Relaxed point defects in LiZr2Cu3O6 (C2/m)

Each is one defect in a periodic cell, named by the atoms that it adds and removes. Nearby atoms may have rearranged, and its site needn't be the most stable one. Unless it was free, the lattice is the bulk crystal's, which may come from another functional.

Cu in place of one O atom (Cu19Li6O35Zr12, charge +2, atomic moments summing to 0.6 μB), loosely relaxed in r2SCAN:
72
Lattice="0 -9.6936 0 8.4073 -4.8468 -0.003 -3.743 0 11.4847" pbc="T T T"
Li 2.797 -4.825 0.031
Li 5.588 -9.677 0.05
Zr -0.01 -6.493 0.118
Zr 5.671 -6.419 0.067
O 4.582 -7.985 0.91
O 7.385 -12.901 1.033
O 4.631 -11.365 0.97
O 7.546 -9.666 1.006
O 1.873 -6.631 1.018
O 7.466 -6.579 1.019
O 4.778 -4.816 1.039
O 1.779 -3.218 0.986
Cu 1.551 -10.142 2.551
Cu 4.839 -7.841 2.713
Cu 4.461 -11.26 2.794
Cu 7.406 -9.653 2.818
Cu -0.898 -8.199 2.85
Cu 1.895 -6.717 2.836
Cu 1.795 -3.027 2.799
Cu -0.896 -1.644 2.847
Cu 4.706 -4.937 2.855
Cu 3.319 -9.243 3.942
O 1.553 -9.762 4.523
O 4.698 -11.448 4.601
O 4.711 -7.963 4.552
O -1.121 -4.88 4.63
O 1.87 -3.117 4.625
O -0.954 -8.074 4.676
O 1.912 -6.635 4.654
O 4.538 -4.905 4.673
O -0.93 -1.714 4.683
Li 6.478 -4.891 5.621
Zr 3.689 -3.253 5.63
Zr 6.485 -11.355 5.692
Zr 0.862 -8.115 5.699
Zr 6.503 -8.115 5.686
Li 0.868 -4.884 5.718
Zr 3.675 -6.473 5.786
Zr 0.88 -1.656 5.772
Li 3.733 -9.78 6.608
O -0.074 -6.547 6.705
O 2.809 -4.86 6.717
O -0.096 -3.222 6.749
O 5.468 -12.841 6.759
O 2.716 -11.436 6.794
O 0.096 -9.72 6.818
O 5.684 -9.728 6.796
O 2.722 -8.088 6.764
O 5.5 -6.619 6.774
Cu 0.001 -6.398 8.519
Cu 2.688 -4.835 8.538
Cu 5.565 -12.903 8.585
Cu 2.776 -11.502 8.619
Cu -0.178 -9.716 8.624
Cu 2.757 -7.973 8.585
Cu 5.59 -6.501 8.596
Cu -2.696 -4.905 8.631
Cu -0.049 -3.268 8.581
O 0.088 -6.411 10.344
O 2.895 -11.407 10.431
O -2.81 -8.048 10.431
O 2.809 -7.964 10.395
O -2.879 -4.93 10.443
O 2.677 -4.851 10.364
O -0.012 -3.175 10.417
O -2.767 -1.627 10.436
O -0.277 -9.72 10.465
Li 4.56 -4.84 11.08
Zr -0.893 -7.911 11.196
Zr 4.648 -8.117 11.321
Zr 1.872 -3.224 11.412
Zr -0.94 -1.715 11.481

Cu in place of one O atom (Cu19Li6O35Zr12, charge -2, atomic moments summing to 0.8 μB), loosely relaxed in r2SCAN:
72
Lattice="0 -9.6936 0 8.4073 -4.8468 -0.003 -3.743 0 11.4847" pbc="T T T"
Zr 5.586 -6.456 0.022
Zr 8.221 -11.246 0.126
Zr 5.513 -3.278 0.098
Li 5.506 -9.717 0.202
Li -0.054 -9.63 0.289
Zr 2.81 -8.015 0.4
O 7.347 -12.9 1.036
O 1.82 -9.776 1.004
O 7.393 -9.554 0.995
O 4.797 -8.062 1.025
O 7.468 -6.462 1.015
O 4.486 -11.406 1.068
O 1.743 -3.004 1.093
O 4.955 -4.866 1.19
Cu 1.909 -4.955 1.559
Cu 1.829 -6.842 2.835
Cu 3.957 -5.385 2.793
Cu -0.194 -5.314 2.836
Cu -0.733 -1.608 2.842
Cu 4.503 -11.391 2.898
Cu 1.836 -9.378 2.873
Cu -0.437 -7.867 2.854
Cu 3.964 -7.873 2.862
Cu 1.851 -2.956 2.958
O 4.856 -8.084 4.557
O -0.961 -4.933 4.636
O 4.606 -4.796 4.613
O 4.735 -11.444 4.706
O 1.737 -9.768 4.719
O -0.912 -8.079 4.717
O -0.785 -1.695 4.667
O 1.971 -3.127 4.777
O 1.75 -6.439 4.86
Zr 3.745 -6.51 5.427
Li 6.537 -4.95 5.459
Zr -1.826 -3.28 5.605
Zr 0.946 -8.093 5.721
Zr -1.837 -6.496 5.718
Li 0.973 -4.856 5.719
Li 3.789 -9.727 5.804
Zr 3.802 -3.311 5.823
Zr 0.981 -11.313 5.865
O 2.862 -8.065 6.647
O 5.567 -6.577 6.619
O 5.738 -9.689 6.754
O 2.998 -4.948 6.776
O -0.032 -3.212 6.778
O 2.813 -11.404 6.87
O 0.192 -9.703 6.917
O -0.118 -6.684 6.908
O 5.532 -12.743 6.951
Cu 5.595 -6.602 8.444
Cu 2.935 -7.926 8.467
Cu 5.511 -9.729 8.57
Cu 2.78 -4.918 8.576
Cu -0.013 -3.154 8.59
Cu 2.815 -11.341 8.693
Cu -0.006 -9.565 8.722
Cu -0.103 -6.693 8.731
Cu -2.708 -7.759 8.799
O 2.91 -7.795 10.289
O -2.735 -1.791 10.275
O -2.974 -4.858 10.417
O 2.539 -4.798 10.373
O -0.027 -3.19 10.417
O 2.727 -11.348 10.521
O -0.132 -9.553 10.549
O -0.051 -6.524 10.572
Li -1 -4.863 10.562
O -2.645 -7.715 10.667
Zr -0.992 -11.224 11.349
Zr 4.594 -8.046 11.442

Cu in place of one O atom (Cu19Li6O35Zr12, charge -4, atomic moments summing to 0.7 μB), loosely relaxed in r2SCAN:
72
Lattice="0 -9.6936 0 8.4073 -4.8468 -0.003 -3.743 0 11.4847" pbc="T T T"
Zr 5.56 -6.465 0.023
Zr 5.534 -3.263 0.057
Li 5.509 -9.715 0.158
Zr 8.287 -11.282 0.348
Li -0.062 -9.628 0.411
Zr 2.725 -7.993 0.405
O 4.479 -11.411 1.049
O 1.862 -9.816 1.038
O 7.36 -9.521 0.978
O 4.749 -8.066 1.011
O 7.442 -6.492 1.011
O 7.259 -12.908 1.135
O 1.686 -2.993 1.077
O 4.943 -4.868 1.158
Cu 1.97 -4.975 1.465
Cu 3.938 -5.307 2.798
Cu -0.756 -1.687 2.84
Cu 4.514 -11.408 2.883
Cu 1.84 -9.105 2.896
Cu -0.259 -7.771 2.875
Cu 3.995 -7.801 2.852
Cu 1.873 -6.739 2.9
Cu -0.106 -5.232 2.898
Cu 1.788 -3.106 2.973
O 4.895 -8.06 4.544
O 4.65 -4.78 4.624
O 4.744 -11.426 4.695
O 1.781 -9.885 4.695
O -0.985 -8.093 4.722
O -0.976 -4.928 4.672
O -0.766 -1.724 4.672
O 1.957 -3.149 4.813
O 1.783 -6.312 4.967
Zr 3.756 -6.497 5.427
Zr 0.977 -8.097 5.49
Li 6.561 -4.948 5.459
Zr -1.822 -3.291 5.619
Li 3.783 -9.73 5.747
Zr -1.822 -6.51 5.757
Li 0.969 -4.83 5.815
Zr 3.801 -3.288 5.782
Zr 0.995 -11.296 5.902
O 2.864 -8.095 6.582
O 5.587 -6.562 6.618
O 0.183 -9.65 6.843
O 5.714 -9.687 6.764
O 3.094 -4.92 6.809
O -0.026 -3.228 6.806
O 2.824 -11.414 6.896
O -0.081 -6.705 6.855
O 5.512 -12.725 6.961
Cu 2.923 -7.964 8.416
Cu 5.574 -6.565 8.437
Cu 5.411 -9.768 8.57
Cu 2.874 -4.912 8.598
Cu -0.018 -3.172 8.611
Cu 2.88 -11.337 8.723
Cu -0.029 -9.539 8.657
Cu -0.072 -6.745 8.678
Cu -2.801 -7.822 8.816
O 2.872 -7.795 10.248
O -2.755 -1.78 10.256
O -3.008 -4.89 10.41
O 2.549 -4.815 10.374
O -0.06 -3.225 10.427
O 2.793 -11.374 10.546
O -0.184 -9.568 10.484
O -0.049 -6.564 10.513
Li -1.041 -4.931 10.544
O -2.748 -7.811 10.671
Zr -1.021 -11.221 11.357
Zr 4.582 -8.084 11.396

Cu in place of one Zr atom (Cu19Li6O36Zr11, charge -3), loosely relaxed in r2SCAN:
72
Lattice="0 -9.6936 0 8.4073 -4.8468 -0.003 -3.743 0 11.4847" pbc="T T T"
Zr 2.628 -7.977 0.002
Cu 0.049 -6.465 0.028
Zr 5.603 -6.471 0.048
Li 2.8 -4.865 0.001
Zr 0.001 -3.447 0.011
O 4.597 -7.989 1.045
O 7.428 -6.582 1.042
O 4.795 -4.834 1.038
O 7.446 -12.993 1.103
O 4.608 -11.422 1.07
O 1.998 -9.695 1.078
O 7.402 -9.638 1.098
O 2.008 -6.423 1.111
O 1.797 -3.116 1.092
Cu 4.681 -11.398 2.878
Cu 1.84 -9.673 2.881
Cu 7.339 -9.654 2.888
Cu -0.918 -8.118 2.898
Cu 4.686 -8.007 2.863
Cu 7.47 -6.56 2.862
Cu 2.005 -6.453 2.901
Cu 4.636 -4.832 2.85
Cu 1.87 -3.172 2.9
O 4.639 -11.418 4.705
O 1.746 -9.61 4.703
O -0.832 -8.058 4.73
O 4.796 -8.039 4.7
O 1.831 -6.556 4.727
O -1.017 -4.768 4.724
O 4.567 -4.762 4.688
O 1.953 -3.211 4.73
O -0.96 -1.733 4.705
Zr 6.527 -11.309 5.524
Zr 3.739 -6.465 5.515
Zr 0.919 -1.61 5.548
Li -1.872 -9.675 5.743
Li 0.92 -4.858 5.689
Li 3.739 -9.708 5.792
Zr 3.733 -12.924 5.943
Zr 0.933 -8.076 5.949
Zr -1.871 -3.236 5.964
O 2.704 -11.323 6.743
O 5.621 -12.82 6.761
O 0.096 -9.766 6.798
O 5.675 -9.78 6.762
O 2.834 -7.984 6.754
O -0.119 -6.491 6.761
O 5.485 -6.491 6.772
O 2.911 -4.931 6.769
O 0.014 -3.102 6.797
Cu 5.554 -12.977 8.589
Cu 2.696 -11.305 8.577
Cu 0.019 -9.701 8.632
Cu 2.819 -7.996 8.585
Cu -0.022 -6.536 8.587
Cu 5.563 -6.527 8.614
Cu 2.848 -4.864 8.596
Cu -2.676 -4.806 8.596
Cu -0.023 -3.156 8.635
O 2.683 -11.292 10.365
O -0.128 -9.675 10.442
O -2.779 -8.18 10.382
O 2.87 -7.973 10.396
O 0.064 -6.585 10.392
O -2.746 -4.79 10.386
O 2.678 -4.85 10.4
O -2.767 -1.738 10.436
O 0.06 -3.155 10.453
Zr -0.944 -1.618 11.427
Li 4.663 -14.518 11.476
Zr 2.045 -12.826 11.477
Li 1.893 -9.727 11.471

Cu in place of one Zr atom (Cu19Li6O36Zr11, charge -2, atomic moments summing to 1 μB), loosely relaxed in r2SCAN:
72
Lattice="0 -9.6936 0 8.4073 -4.8468 -0.003 -3.743 0 11.4847" pbc="T T T"
Zr 2.699 -7.98 0.044
Cu 0.002 -6.453 0.005
Zr 5.617 -6.464 0.04
Li 2.794 -4.871 0.039
Zr 0.006 -3.405 0.009
O 7.487 -12.781 1.031
O 7.521 -9.781 1.036
O 1.943 -9.694 1.044
O 4.642 -8.022 1.039
O 4.582 -11.407 1.06
O 7.437 -6.63 1.061
O 2.107 -6.431 1.144
O 4.856 -4.824 1.065
O 1.806 -3.139 1.074
Cu 7.426 -9.794 2.846
Cu -0.871 -7.923 2.847
Cu 4.673 -11.405 2.871
Cu 1.806 -9.681 2.854
Cu 4.688 -8.032 2.862
Cu 1.995 -6.43 2.925
Cu 4.659 -4.824 2.872
Cu 1.874 -3.2 2.891
Cu -0.923 -1.747 2.876
O 4.656 -11.434 4.697
O 1.736 -9.618 4.677
O -0.831 -8.028 4.689
O 4.77 -8.045 4.698
O 1.834 -6.536 4.742
O -1.042 -4.79 4.685
O 4.576 -4.776 4.706
O 1.956 -3.216 4.722
O -0.961 -1.739 4.703
Zr 0.922 -1.617 5.543
Zr 6.527 -11.316 5.556
Zr 3.734 -6.467 5.554
Li 0.929 -4.86 5.716
Li -1.873 -0.004 5.746
Li 3.731 -9.703 5.765
Zr 3.737 -12.928 5.935
Zr 0.931 -8.08 5.923
Zr -1.872 -3.256 5.926
O 2.711 -11.312 6.721
O 5.607 -12.803 6.808
O 0.085 -9.767 6.775
O 5.698 -9.774 6.8
O 2.818 -7.991 6.766
O -0.119 -6.512 6.775
O 5.497 -6.52 6.771
O 2.922 -4.92 6.803
O 0.006 -3.119 6.788
Cu 2.687 -11.279 8.549
Cu 0 -9.709 8.606
Cu 2.815 -8.026 8.596
Cu 5.565 -6.569 8.599
Cu -0.024 -6.54 8.6
Cu -2.785 -4.994 8.644
Cu 2.863 -4.86 8.628
Cu 0.004 -3.156 8.625
Cu 5.544 -12.758 8.652
O 2.582 -11.295 10.332
O -0.186 -9.668 10.413
O 2.871 -7.99 10.413
O 0.089 -6.569 10.409
O 2.736 -4.84 10.441
O 0.035 -3.179 10.449
O -2.771 -1.786 10.413
O -2.811 -7.947 10.469
O -2.867 -4.938 10.455
Li 1.888 -9.722 11.439
Zr -0.952 -1.616 11.425
Zr 1.983 -12.823 11.451
Li -3.737 -9.586 11.472

Zr in place of one O atom (Cu18Li6O35Zr13, charge +2, atomic moments summing to 1.3 μB), loosely relaxed in r2SCAN:
72
Lattice="0 -9.6936 0 8.4073 -4.8468 -0.003 -3.743 0 11.4847" pbc="T T T"
Zr 2.933 -7.913 0.063
Zr 5.769 -6.376 0.084
Zr 2.941 -11.281 0.158
Li 5.732 -9.677 0.26
O 7.538 -12.757 0.935
O 7.706 -9.637 0.998
O 4.821 -7.979 0.997
O 1.911 -6.337 0.968
O 4.862 -4.768 1.047
O 4.787 -11.359 1.069
O 7.533 -6.609 1.347
O 1.655 -2.821 1.38
Cu 2.121 -9.235 2.453
Cu -0.367 -8.218 2.718
Cu 4.041 -10.746 2.818
Cu 4.442 -8.097 2.839
Cu 1.935 -6.674 2.794
Cu 4.521 -4.935 2.823
Cu -0.679 -4.836 2.841
Cu 1.893 -4.256 2.941
Zr 0.749 -1.701 2.917
Cu 6.374 -6.615 2.994
O 1.859 -2.891 4.45
O 1.395 -9.923 4.522
O -0.89 -7.977 4.523
O -0.755 -1.892 4.508
O 4.695 -11.392 4.555
O -1.008 -4.883 4.644
O 4.434 -4.939 4.632
O 4.653 -7.977 4.692
O 1.949 -6.616 4.651
Zr 0.883 -8.161 5.543
Zr 3.688 -3.218 5.505
Zr 6.509 -11.379 5.611
Zr 6.49 -8.134 5.64
Li 3.825 -9.743 5.886
Zr 3.671 -6.487 5.895
Li 0.797 -5.015 5.939
Zr 0.882 -11.331 6.041
Li -1.973 -9.673 6.12
O 5.465 -12.867 6.692
O 2.78 -11.401 6.745
O 5.701 -9.735 6.714
O 2.675 -8.115 6.743
O -0.093 -6.678 6.74
O 2.783 -4.779 6.716
O 5.588 -6.546 6.788
O -0.145 -3.213 6.848
O 0.003 -9.684 6.854
Cu -2.734 -7.98 8.537
Cu -2.703 -4.786 8.545
Cu 2.844 -11.344 8.569
Cu 2.828 -7.968 8.567
Cu 0.06 -6.621 8.581
Cu 2.761 -4.806 8.554
Cu -2.686 -1.626 8.641
Cu -0.176 -9.659 8.703
Cu -0.11 -3.158 8.691
O 2.91 -11.298 10.381
O -2.598 -7.932 10.385
O 3.006 -7.808 10.391
O 0.206 -6.497 10.437
O 2.79 -4.803 10.395
O -2.748 -4.725 10.379
O 0.006 -3.13 10.537
O -2.648 -1.566 10.506
O -0.241 -9.649 10.567
Li 4.729 -14.38 10.91
Li -0.776 -4.891 11.169
Zr -3.659 -6.401 11.387
Zr -3.645 -3.177 11.377
Zr 1.967 -12.839 11.476

Zr in place of one O atom (Cu18Li6O35Zr13, charge +4), loosely relaxed in r2SCAN:
72
Lattice="0 -9.6936 0 8.4073 -4.8468 -0.003 -3.743 0 11.4847" pbc="T T T"
Li 0.057 -9.688 0.133
Zr 0.054 -6.449 0.116
O 7.486 -12.882 1.039
O 4.723 -11.388 1.02
O 2.059 -9.728 1.003
O 4.718 -8.043 1.008
O 7.515 -6.592 1.027
O 4.887 -4.842 1.005
O 1.958 -3.093 1.003
O -0.249 -4.834 1.534
Cu 2.01 -7.112 2.411
Cu 6.495 -9.443 2.608
Cu 4.671 -11.317 2.844
Cu 1.925 -9.692 2.823
Cu -0.823 -8.007 2.85
Cu 4.529 -8.037 2.813
Cu 7.44 -6.611 2.832
Cu 4.566 -4.86 2.795
Cu 2.281 -2.765 2.776
Zr 0.758 -4.94 3.46
O 1.734 -6.419 4.53
O -1.016 -4.888 4.483
O 1.761 -3.336 4.499
O 1.716 -9.742 4.642
O 4.582 -8.019 4.643
O 4.419 -4.871 4.612
O -0.922 -1.749 4.642
O 4.684 -11.39 4.677
O -0.955 -7.937 4.659
Li 3.649 -9.716 5.61
Zr 0.872 -8.1 5.637
Zr 6.436 -8.088 5.644
Li 6.491 -4.89 5.674
Zr 3.69 -3.249 5.688
Zr 6.47 -11.364 5.845
Zr 3.679 -6.457 5.757
Zr 0.836 -1.622 5.782
O -0.011 -9.692 6.689
O 2.628 -7.954 6.74
O 5.51 -6.55 6.697
Li 0.896 -4.888 6.735
O -0.141 -3.2 6.745
O 5.453 -12.868 6.8
O 2.652 -11.482 6.758
O 5.728 -9.677 6.782
O -0.093 -6.589 6.816
O 2.868 -4.843 6.806
Cu -0.08 -9.672 8.512
Cu 5.587 -6.545 8.539
Cu 2.878 -11.383 8.607
Cu 2.846 -8.01 8.577
Cu -2.738 -4.916 8.641
Cu 2.988 -4.875 8.634
Cu -0.06 -3.09 8.569
Cu -2.792 -7.903 8.657
Cu -0.128 -6.611 8.655
O -0.023 -9.685 10.332
O 2.949 -8.074 10.424
O 2.842 -4.87 10.439
O 0.161 -3.145 10.37
O -2.658 -1.738 10.364
O 2.992 -11.305 10.473
O -2.653 -7.842 10.513
O 0.074 -6.5 10.476
O -2.804 -4.903 10.502
Li 1.852 -9.691 11.013
Li -0.756 -4.761 11.191
Zr 1.962 -12.944 11.429
Zr -0.821 -11.317 11.43
Zr -0.816 -8.134 11.398
Zr -3.601 -3.195 11.417
Zr 1.965 -6.467 11.461

Zr in place of one O atom (Cu18Li6O35Zr13, charge -4), loosely relaxed in r2SCAN:
72
Lattice="0 -9.6936 0 8.4073 -4.8468 -0.003 -3.743 0 11.4847" pbc="T T T"
Zr 0.098 -6.569 0.011
Zr 5.695 -3.332 0.148
Zr -0.016 -3.338 0.215
Zr 2.839 -8.293 0.372
O 4.734 -11.442 0.855
O 1.964 -3.114 0.905
O 1.915 -6.477 1.021
O 7.543 -12.921 1.064
O 4.797 -8.064 1.081
O 7.262 -6.613 1.129
O 4.874 -5.016 1.069
O 7.62 -9.826 1.167
Zr 0.947 -10.487 1.462
Cu 3.629 -10.537 2.14
Cu 1.92 -3.078 2.753
Cu 1.862 -6.643 2.871
Cu 4.779 -5.052 2.883
Cu -0.23 -8.619 2.955
Cu 4.605 -8.148 2.956
Cu 7.236 -6.429 3.017
Cu -0.908 -4.675 2.976
Cu 2.166 -9.061 3.18
O -1.025 -7.856 4.631
O 1.935 -3.023 4.575
O 4.665 -11.325 4.733
O 1.823 -6.411 4.706
O 4.531 -4.834 4.67
O 4.736 -7.966 4.814
O -1.121 -4.7 4.786
O -0.99 -1.687 4.859
O 1.97 -9.708 4.999
Zr 0.819 -8.073 5.577
Zr 3.743 -12.866 5.655
Zr 6.465 -11.231 5.674
Li 3.787 -9.716 5.716
Zr 0.918 -11.299 5.757
Zr 3.656 -6.445 5.76
Li 0.888 -4.851 5.831
Li 6.456 -4.819 5.806
Zr -1.899 -3.141 6.104
O -0.023 -9.653 6.747
O 2.802 -4.779 6.733
O 0.11 -3.246 6.742
O 5.531 -12.831 6.787
O 2.6 -7.853 6.835
O -0.115 -6.56 6.796
O 2.694 -11.513 6.863
O 5.607 -9.697 6.883
O 5.37 -6.382 6.864
Cu 2.608 -4.87 8.533
Cu -0.213 -9.722 8.584
Cu -2.558 -7.981 8.587
Cu 2.731 -8.028 8.632
Cu -0.036 -6.642 8.624
Cu -0.354 -3.185 8.612
Cu -2.266 -1.828 8.637
Cu 2.801 -11.505 8.654
Cu -2.636 -4.44 8.707
Li 4.642 -4.728 10.312
O 2.96 -11.5 10.445
O -0.046 -9.649 10.431
O 2.928 -8.155 10.442
O -2.619 -8.033 10.422
O 2.748 -4.927 10.351
O 0.29 -3.515 10.411
O 0.001 -6.683 10.455
O -2.924 -4.842 10.505
O -2.943 -1.482 10.786
Zr -0.816 -1.794 10.955
Zr 1.849 -6.575 11.309
Li 1.901 -9.831 11.435
Li -0.851 -5.014 11.36

Zr in place of one O atom (Cu18Li6O35Zr13, charge +3, atomic moments summing to 0.7 μB), loosely relaxed in r2SCAN:
72
Lattice="0 -9.6936 0 8.4073 -4.8468 -0.003 -3.743 0 11.4847" pbc="T T T"
Zr 2.894 -11.258 0.075
Zr 0.043 -6.441 0.126
Li 5.67 -9.634 0.203
Zr 5.728 -6.363 0.305
O 7.376 -12.79 1.031
O 4.743 -11.341 0.974
O 4.632 -7.996 1.008
O 1.951 -6.516 0.991
O 4.762 -4.682 1.023
O 7.639 -9.613 1.06
O 1.657 -2.778 1.35
O 7.625 -6.571 1.37
Cu 2.415 -9.336 2.321
Cu 4.616 -11.313 2.819
Cu 2.033 -6.495 2.819
Cu 2.58 -3.785 2.784
Cu 7.36 -12.857 2.851
Cu 4.563 -8.002 2.859
Cu -0.933 -4.954 2.874
Cu 4.642 -4.876 2.851
Zr 0.781 -1.636 2.924
Cu 6.442 -6.389 3.023
O 1.367 -9.878 4.397
O 1.803 -2.866 4.394
O -0.719 -1.909 4.471
O 1.964 -6.615 4.641
O 4.737 -11.365 4.655
O -0.993 -8.004 4.675
O 4.62 -8.03 4.705
O -1.074 -4.953 4.69
O 4.572 -4.987 4.686
Zr 3.687 -3.265 5.444
Zr 0.887 -8.138 5.518
Zr 6.489 -8.151 5.6
Li 0.81 -5.004 5.84
Li 3.837 -9.74 5.925
Zr -1.911 -6.524 5.868
Zr 3.673 -6.505 5.926
Li 6.394 -4.806 5.952
Zr 0.893 -1.656 6.028
O 5.402 -12.909 6.744
O 2.782 -11.43 6.711
O -0.022 -6.641 6.749
O 2.792 -4.779 6.707
O 0.032 -9.68 6.779
O 5.694 -9.676 6.811
O 2.64 -8.105 6.788
O 5.6 -6.586 6.769
O -0.127 -3.227 6.798
Cu 2.889 -11.407 8.544
Cu 5.535 -12.874 8.576
Cu -0.131 -9.686 8.607
Cu 2.78 -7.93 8.632
Cu 0.182 -6.511 8.569
Cu 2.735 -4.854 8.562
Cu -2.735 -4.764 8.645
Cu -0.113 -3.201 8.635
Cu -2.737 -1.669 8.616
O 2.999 -11.348 10.362
O -0.2 -9.681 10.447
O -2.729 -7.956 10.418
O 0.25 -6.404 10.407
O 2.766 -4.878 10.427
O 2.916 -7.802 10.488
O -2.779 -4.799 10.485
O -0.047 -3.125 10.475
O -2.687 -1.597 10.474
Li 4.686 -4.753 10.916
Zr -0.807 -7.885 11.229
Li -0.78 -4.874 11.239
Zr 1.928 -12.866 11.291
Zr -3.693 -3.211 11.362

Zr in place of one O atom (Cu18Li6O35Zr13, charge +1, atomic moments summing to 0.6 μB), loosely relaxed in r2SCAN:
72
Lattice="0 -9.6936 0 8.4073 -4.8468 -0.003 -3.743 0 11.4847" pbc="T T T"
Zr 0.01 -3.161 0.011
Zr 5.67 -12.882 0.116
Li 5.647 -9.663 0.119
Zr 2.789 -8.128 0.462
O 4.622 -11.33 0.975
O 7.612 -9.619 1.006
O 4.861 -7.964 1.005
O 1.839 -6.319 0.999
O 7.468 -12.634 1.091
O 7.656 -6.316 1.118
O 4.909 -4.874 1.076
O 1.719 -2.628 1.237
Zr 0.998 -10.549 2.259
Cu 4.623 -11.315 2.822
Cu 4.837 -8.082 2.825
Cu 1.839 -6.341 2.84
Cu 7.446 -12.78 2.89
Cu 7.024 -6.907 2.864
Cu 4.678 -4.923 2.876
Cu -0.863 -4.769 2.852
Cu 1.759 -3.543 2.908
Cu 2.583 -8.701 3.144
O 1.411 -9.885 4.359
O 4.738 -11.483 4.65
O -1.007 -8.091 4.705
O 4.588 -8.095 4.652
O 1.875 -6.593 4.678
O -1.042 -4.991 4.673
O 4.512 -4.953 4.688
O 1.835 -3.269 4.745
O -0.922 -1.751 4.681
Zr 6.473 -8.17 5.54
Zr 0.86 -8.192 5.6
Li 6.46 -4.973 5.645
Li 0.896 -4.937 5.736
Zr 3.708 -3.288 5.653
Zr 6.497 -11.392 5.847
Zr 3.666 -6.534 5.833
Zr 0.852 -1.734 5.839
Li 3.796 -9.772 6.021
O 2.741 -11.393 6.729
O 2.68 -8.166 6.719
O 5.539 -6.642 6.707
O 0.139 -9.743 6.831
O 5.666 -9.722 6.78
O -0.057 -6.704 6.789
O 2.855 -4.893 6.786
O -0.163 -3.244 6.791
O 5.454 -12.883 6.858
Cu -2.729 -1.76 8.515
Cu 2.8 -11.368 8.566
Cu 2.774 -8.033 8.552
Cu -0.038 -6.683 8.629
Cu -2.723 -4.758 8.607
Cu 2.76 -4.83 8.593
Cu -0.068 -3.295 8.624
Cu -0.015 -9.561 8.665
Cu -2.707 -7.998 8.687
O -2.736 -1.666 10.33
O 2.873 -11.386 10.387
O 2.969 -7.874 10.373
O 2.769 -4.757 10.41
O -2.8 -4.691 10.438
O -0.15 -9.517 10.512
O -2.659 -8.012 10.535
O 0.016 -6.554 10.46
O 0.086 -3.297 10.463
Li 4.698 -4.811 10.898
Zr -0.851 -11.264 11.176
Li -0.907 -4.976 11.213
Zr 1.815 -6.402 11.304
Zr -3.679 -6.409 11.351

Zr in place of one O atom (Cu18Li6O35Zr13, charge +5, atomic moments summing to 0.6 μB), loosely relaxed in r2SCAN:
72
Lattice="0 -9.6936 0 8.4073 -4.8468 -0.003 -3.743 0 11.4847" pbc="T T T"
Zr 5.694 -12.969 0.014
Li 0.068 -9.682 0.111
O 7.524 -12.847 1.034
O 4.734 -11.374 1.036
O 2.072 -9.707 1.003
O 4.708 -8.027 1.016
O 7.505 -6.605 1.028
O 4.868 -4.875 1.007
O 1.976 -3.095 1.014
O -0.181 -4.9 1.546
Cu 6.499 -9.477 2.529
Cu 2.076 -7.213 2.621
Cu 1.914 -9.704 2.817
Cu -0.78 -7.995 2.84
Cu 4.557 -8.027 2.826
Cu 7.428 -6.635 2.83
Cu 4.534 -4.885 2.793
Cu 2.293 -2.771 2.789
Cu 4.665 -11.302 2.855
Zr 0.709 -4.904 3.506
O 1.733 -6.433 4.447
O -1.046 -4.866 4.483
O 1.738 -3.33 4.506
O 1.704 -9.735 4.633
O -0.946 -7.915 4.644
O 4.385 -4.866 4.605
O -0.937 -1.76 4.637
O 4.669 -11.391 4.68
O 4.591 -8.009 4.654
Li 3.645 -9.715 5.61
Zr 0.858 -8.106 5.662
Zr 6.429 -8.077 5.684
Li 6.487 -4.886 5.67
Zr 3.687 -3.248 5.712
Zr 6.458 -11.359 5.83
Zr 3.682 -6.453 5.768
Zr 0.827 -1.624 5.759
O 2.639 -11.47 6.742
O -0.031 -9.69 6.673
O 2.618 -7.94 6.74
O 5.499 -6.529 6.716
O 5.459 -12.873 6.793
O 5.715 -9.683 6.784
O -0.092 -6.567 6.8
Li 0.887 -4.864 6.806
O 2.852 -4.845 6.814
O -0.145 -3.181 6.761
Cu -0.097 -9.676 8.496
Cu 2.856 -11.387 8.582
Cu 2.847 -8.008 8.577
Cu -2.78 -7.919 8.647
Cu -0.127 -6.618 8.639
Cu 5.587 -6.521 8.56
Cu -2.73 -4.91 8.637
Cu 2.991 -4.879 8.645
Cu -0.055 -3.052 8.583
O -0.011 -9.69 10.319
O 2.954 -11.312 10.444
O 2.966 -8.097 10.427
O 0.188 -3.129 10.383
O -2.654 -1.727 10.388
O -2.643 -7.849 10.507
O 0.073 -6.507 10.462
O -2.774 -4.881 10.495
O 2.847 -4.855 10.456
Li 1.856 -9.7 10.97
Li -0.739 -4.752 11.128
Zr -0.81 -11.325 11.442
Zr -0.788 -8.162 11.369
Zr 1.977 -6.483 11.419
Zr -3.582 -3.187 11.437
Zr -3.739 -6.442 11.474
